Relaxed surfaces of Co3Te8 (R-3)

Miller indices refer to the conventional cell with roughly a = 9.1 Å, c = 10.8 Å. A slab's termination, or an adsorbate's site, needn't be the most stable one. Unless it was free, the lattice is the bulk crystal's, which may come from another functional.

A (10-10) slab (24 Co and 64 Te atoms, net moment 8.7 μB), relaxed in r2SCAN+rVV10:
88
Lattice="9.0129 0 0 0 21.5519 0 0 0 24.6673" pbc="T T F"
Te 5.618 8.347 7.711
Te 3.379 21.244 7.748
Te 3.349 10.078 7.776
Te 2.076 13.149 7.892
Te 6.076 17.975 7.916
Te 4.95 14.601 7.989
Te 6.123 21.528 8.045
Te 3.251 17.836 8.245
Te 2.272 2.922 8.378
Te 6.642 11.268 8.37
Te 0.091 19.387 8.431
Te 8.963 8.685 8.547
Co 4.37 12.227 8.512
Te 0.274 5.864 8.599
Te 3.044 6.826 8.62
Co 2.646 15.458 8.65
Te 0.238 16.42 8.553
Co 4.471 1.821 8.721
Te 5.796 3.888 8.721
Co 6.871 15.807 9.113
Co 6.783 19.696 9.701
Co 2.362 19.785 9.712
Co 2.225 8.999 9.794
Co 6.762 9.09 9.844
Te 7.759 13.782 10.266
Te 1.222 0.443 10.432
Te 7.861 3.152 10.419
Te 1.198 11.315 10.421
Te 2.206 3.995 10.974
Te 6.812 6.75 10.971
Co 0.001 16.222 11.043
Te 6.771 17.448 10.952
Te 4.557 20.05 11.044
Co 0.024 5.407 11.05
Te 4.479 9.367 11.092
Te 4.471 12.221 11.066
Te 2.207 14.971 11.061
Te 4.547 1.357 11.19
Te 1.182 18.465 11.554
Te 7.805 21.075 11.581
Te 1.124 7.674 11.685
Te 7.8 10.37 11.727
Co 2.252 12.635 12.29
Co 6.714 12.608 12.31
Co 2.254 1.733 12.377
Co 6.806 1.76 12.357
Te 5.72 3.998 12.94
Te 3.383 6.694 12.982
Te 5.715 14.844 13.086
Te 3.325 17.454 13.113
Te 8.973 13.011 13.477
Te 0.035 2.147 13.601
Te 0.027 5.001 13.576
Co 4.482 8.961 13.617
Te 8.962 15.869 13.623
Co 4.505 19.698 13.625
Te 2.299 20.949 13.606
Te 6.707 7.618 13.696
Te 2.301 10.373 13.693
Te 6.749 18.472 13.715
Te 3.309 3.053 14.246
Te 5.659 11.215 14.248
Te 3.285 13.925 14.235
Te 5.76 0.586 14.401
Co 6.757 5.278 14.823
Co 2.282 5.369 14.873
Co 2.145 16.135 14.955
Co 6.736 16.223 14.966
Co 6.649 20.113 15.554
Te 7.723 10.48 15.947
Co 0.036 12.547 15.946
Te 1.463 7.542 16.047
Co 1.861 20.462 16.018
Te 4.556 5.683 16.121
Te 4.232 8.504 16.068
Te 4.268 19.5 16.114
Co 0.136 2.141 16.155
Te 4.416 16.533 16.236
Te 6.878 3.1 16.298
Te 2.235 11.446 16.289
Te 1.256 18.084 16.422
Te 7.396 14.392 16.622
Te 8.569 21.318 16.678
Te 2.431 1.219 16.776
Te 7.443 17.945 16.751
Te 1.157 4.29 16.891
Te 1.128 14.676 16.919
Te 7.902 6.021 16.956

A (10-10) slab (12 Co and 32 Te atoms, net moment 6.1 μB), relaxed in r2SCAN+rVV10 with the first 15 atoms held:
44
Lattice="9.0129 0 0 0 10.776 0 0 0 25.288" pbc="T T F"
Co 2.253 5.388 11.033
Co 6.76 5.388 11.033
Te 5.697 7.64 11.713
Te 3.386 10.319 11.753
Co 4.506 1.796 12.334
Te 2.311 3.135 12.293
Te 0 5.744 12.334
Te 0 8.624 12.334
Te 6.702 0.457 12.374
Te 5.627 4.048 12.914
Te 3.316 6.727 12.954
Co 2.253 8.98 13.635
Co 6.76 8.98 13.635
Te 1.19 0.457 14.315
Te 7.893 3.135 14.355
Te 8.928 1.366 7.347
Co 2.107 1.807 8.597
Co 6.838 1.752 8.678
Te 1.311 4.092 8.979
Te 7.808 6.863 9.064
Te 1.58 7.287 9.366
Te 4.491 2.211 9.648
Te 6.738 10.24 9.665
Te 4.524 5.093 9.763
Co 8.918 9.041 9.914
Te 7.883 3.313 10.222
Te 1.158 0.358 10.303
Te 4.481 9.368 14.82
Te 4.526 1.427 14.878
Co 9.004 5.398 14.863
Te 2.205 4.042 15.046
Te 6.814 6.752 15.101
Te 7.846 10.261 15.528
Te 1.175 7.578 15.604
Co 6.786 1.699 16.147
Co 2.288 1.741 16.163
Te 3.26 6.869 17.291
Co 4.429 9.072 17.344
Te 0.004 2.189 17.438
Te 6.009 3.798 17.359
Te 6.692 7.987 17.666
Te 2.272 10.418 17.692
Te 5.666 0.43 18.123
Te 3.575 2.379 18.262

A (10-11) slab (6 Co and 16 Te atoms, net moment 3.5 μB), relaxed in r2SCAN+rVV10 with the first 11 atoms held:
22
Lattice="6.323 0 0 -0.1007 6.3222 0 0 0 25.4383" pbc="T T F"
Te 0.569 3.872 10.317
Te 3.754 5.412 10.284
Co 6.071 6.169 11.136
Te 2.166 0.603 11.987
Te 5.351 2.143 11.954
Te 2.057 3.788 13.526
Te 5.203 5.286 13.451
Co 6.071 2.957 14.296
Co 2.859 6.118 14.296
Te 0.617 0.627 15.141
Te 3.762 2.125 15.067
Te 1.944 3.941 6.968
Te 5.213 5.277 7.138
Te 3.943 2.063 7.59
Co 2.925 6.082 8.004
Co 6.146 3.081 8.063
Te 0.676 0.695 8.708
Te 0.434 3.735 16.673
Te 3.598 5.418 16.73
Co 5.937 6.063 17.297
Te 1.805 0.342 18.55
Te 5.557 1.944 18.494

A (01-12) slab (18 Co and 48 Te atoms, net moment 6.6 μB), relaxed in r2SCAN+rVV10:
66
Lattice="6.323 0 0 0 18.0259 0 0 0 27.5624" pbc="T T F"
Te 5.642 9.881 7.223
Te 1.644 1.205 7.731
Te 4.77 2.593 7.707
Te 0.492 4.561 8.147
Te 3.826 11.718 8.122
Te 4.503 15.242 8.109
Te 0.533 13.563 8.237
Co 2.625 3.345 8.621
Te 3.703 5.672 8.908
Te 1.938 7.824 9.234
Co 5.981 11.293 9.401
Te 2.353 16.968 9.398
Co 0.228 2.219 9.535
Co 6.034 6.617 9.504
Co 0.096 15.852 9.522
Te 5.171 8.994 10.33
Te 2.01 11.113 10.259
Te 5.502 0.048 10.385
Te 2.399 2.366 10.834
Co 2.847 8.984 11.422
Te 5.263 12.414 11.505
Co 3.136 0.069 11.589
Te 5.505 3.256 11.596
Te 0.594 5.662 11.682
Te 0.635 14.682 11.681
Te 3.7 6.775 12.607
Te 3.769 15.824 12.611
Te 0.526 9.003 12.695
Te 0.702 0.008 12.799
Te 3.705 10.136 13.606
Co 5.996 11.284 13.703
Te 1.959 12.407 13.715
Te 3.861 1.112 13.847
Co 6.071 6.76 13.781
Co 6.071 15.773 13.781
Co 6.147 2.235 13.859
Te 2.114 3.384 13.956
Te 5.117 13.511 14.763
Te 5.293 4.516 14.868
Te 2.12 6.744 14.955
Te 2.051 15.721 14.951
Te 5.226 7.858 15.881
Te 5.184 16.864 15.882
Te 0.315 10.263 15.966
Co 2.684 13.45 15.973
Te 0.557 1.106 16.057
Co 2.972 4.536 16.14
Te 3.42 11.153 16.728
Te 0.649 4.525 17.232
Te 0.317 13.472 17.178
Te 3.81 2.407 17.303
Co 5.592 11.3 18.027
Co 5.724 15.693 18.04
Co 6.109 6.903 18.058
Co 6.162 2.226 18.162
Te 3.467 14.577 18.165
Te 3.882 5.696 18.328
Te 2.117 7.848 18.654
Co 3.194 10.175 18.942
Te 5.286 17.983 19.326
Te 1.994 1.801 19.441
Te 5.328 8.959 19.415
Te 1.316 16.304 19.454
Te 4.176 12.314 19.831
Te 1.049 10.926 19.855
Te 0.178 3.638 20.339

A (02-21) slab (9 Co and 24 Te atoms, net moment 3 μB), relaxed in r2SCAN+rVV10 with the first 14 atoms held:
33
Lattice="8.8706 0 0 -4.2918 7.7632 0 0 0 25.2062" pbc="T T F"
Te 4.441 3.913 10.706
Te -1.166 5.92 10.737
Te -1.133 2.05 10.799
Te 5.425 0.65 11.656
Te 1.166 4.544 11.718
Te 4.43 6.55 11.75
Te 2.093 1.315 12.644
Co -0.072 2.658 13.062
Co -2.218 6.54 13.062
Co 2.218 6.54 13.062
Te 6.634 4.002 13.48
Te 7.561 0.773 14.407
Te 0.006 6.529 14.375
Te 3.302 4.666 14.469
Te -0.366 6.533 7.299
Te 5.789 5.383 7.637
Te 5.564 1.946 8.118
Te 0.048 3.835 8.086
Te 2.359 6.455 8.776
Co 6.67 3.894 9.469
Co 2.194 4.009 9.495
Co 0.123 7.753 9.466
Te 2.242 1.385 9.732
Te 0.883 3.398 15.267
Te -3.275 7.19 15.333
Te 4.237 0.834 16.398
Te 6.481 3.877 16.36
Co 1.923 1.537 16.59
Co 4.416 5.273 16.579
Co 6.643 1.381 16.705
Te 3.17 3.46 17.92
Te 3.07 6.917 17.921
Te -0.053 1.519 18.173
